Relaxed structures: Zr(0001) on La2O3(0001) (A-type sesquioxide structure)

The metal film is strained to fit the substrate, and the learned potential PET-MAD placed it. DFT then relaxed the substrate's upper half and the film's two nearest planes, with the rest of the film rigid.

The substrate's slab alone (32 La and 48 O atoms), relaxed in r2SCAN+rVV10:
80
Lattice="0 6.8046 0 -15.7146 0 0 0 0 31.4183" pbc="T T F"
O -15.709 2.272 5.5
O -11.78 2.272 5.5
O -7.852 2.272 5.5
O -3.923 2.272 5.5
O -13.745 5.675 5.5
O -9.816 5.675 5.5
O -5.887 5.675 5.5
O -1.959 5.675 5.5
La -13.733 1.147 6.103
La -9.804 1.147 6.103
La -5.875 1.147 6.103
La -1.947 1.147 6.103
La -15.697 4.549 6.103
La -11.768 4.549 6.103
La -7.84 4.549 6.103
La -3.911 4.549 6.103
O -13.769 3.388 7.606
O -9.841 3.388 7.606
O -5.912 3.388 7.606
O -1.983 3.388 7.606
O -11.805 6.79 7.606
O -7.876 6.79 7.606
O -3.948 6.79 7.606
O -0.019 6.79 7.606
La -15.711 2.271 9.084
La -11.782 2.271 9.084
La -7.853 2.271 9.084
La -3.925 2.271 9.084
La -13.746 5.673 9.084
La -9.818 5.673 9.084
La -5.889 5.673 9.084
La -1.96 5.673 9.084
O -13.75 1.134 9.743
O -9.822 1.134 9.743
O -5.893 1.134 9.743
O -1.964 1.134 9.743
O -11.786 4.536 9.743
O -7.857 4.536 9.743
O -3.929 4.536 9.743
O 0 4.536 9.743
O -11.786 2.268 11.527
O -7.857 2.268 11.527
O -3.929 2.268 11.527
O 0 2.268 11.527
O -13.75 5.671 11.527
O -9.822 5.671 11.527
O -5.893 5.671 11.527
O -1.964 5.671 11.527
La -13.749 1.132 12.184
La -9.821 1.132 12.184
La -5.892 1.132 12.184
La -1.963 1.132 12.184
La -11.785 4.534 12.184
La -7.856 4.534 12.184
La -3.928 4.534 12.184
La 0.001 4.534 12.184
O -11.791 0.007 13.665
O -7.862 0.007 13.665
O -3.934 0.007 13.665
O -0.005 0.007 13.665
O -13.755 3.409 13.665
O -9.827 3.409 13.665
O -5.898 3.409 13.665
O -1.969 3.409 13.665
La -11.788 2.256 15.169
La -7.859 2.256 15.169
La -3.93 2.256 15.169
La -0.002 2.256 15.169
La -13.752 5.658 15.169
La -9.823 5.658 15.169
La -5.895 5.658 15.169
La -1.966 5.658 15.169
O -13.754 1.128 15.774
O -9.825 1.128 15.774
O -5.896 1.128 15.774
O -1.968 1.128 15.774
O -11.789 4.53 15.774
O -7.861 4.53 15.774
O -3.932 4.53 15.774
O -0.003 4.53 15.774

The strained film alone (48 Zr atoms), relaxed in r2SCAN+rVV10:
48
Lattice="0 6.8046 0 -15.7146 0 0 0 0 31.4183" pbc="T T F"
Zr -11.804 0.73 18.096
Zr -6.566 0.73 18.096
Zr -1.327 0.73 18.096
Zr -14.423 2.431 18.096
Zr -9.185 2.431 18.096
Zr -3.947 2.431 18.096
Zr -11.804 4.132 18.096
Zr -6.566 4.132 18.096
Zr -1.327 4.132 18.096
Zr -14.423 5.833 18.096
Zr -9.185 5.833 18.096
Zr -3.946 5.833 18.096
Zr -15.055 0.731 20.514
Zr -9.817 0.731 20.514
Zr -4.579 0.731 20.514
Zr -12.436 2.432 20.514
Zr -7.198 2.432 20.514
Zr -1.96 2.432 20.514
Zr -15.055 4.133 20.514
Zr -9.817 4.133 20.514
Zr -4.579 4.133 20.514
Zr -12.436 5.834 20.514
Zr -7.198 5.834 20.514
Zr -1.96 5.834 20.514
Zr -11.877 0.731 23.175
Zr -6.639 0.731 23.175
Zr -1.401 0.731 23.175
Zr -14.496 2.432 23.175
Zr -9.258 2.432 23.175
Zr -4.02 2.432 23.175
Zr -11.877 4.133 23.175
Zr -6.639 4.133 23.175
Zr -1.401 4.133 23.175
Zr -14.496 5.834 23.175
Zr -9.258 5.834 23.175
Zr -4.02 5.834 23.175
Zr -15.369 0.731 25.744
Zr -10.131 0.731 25.744
Zr -4.893 0.731 25.744
Zr -12.75 2.432 25.744
Zr -7.512 2.432 25.744
Zr -2.274 2.432 25.744
Zr -15.369 4.133 25.744
Zr -10.131 4.133 25.744
Zr -4.893 4.133 25.744
Zr -12.75 5.834 25.744
Zr -7.512 5.834 25.744
Zr -2.274 5.834 25.744
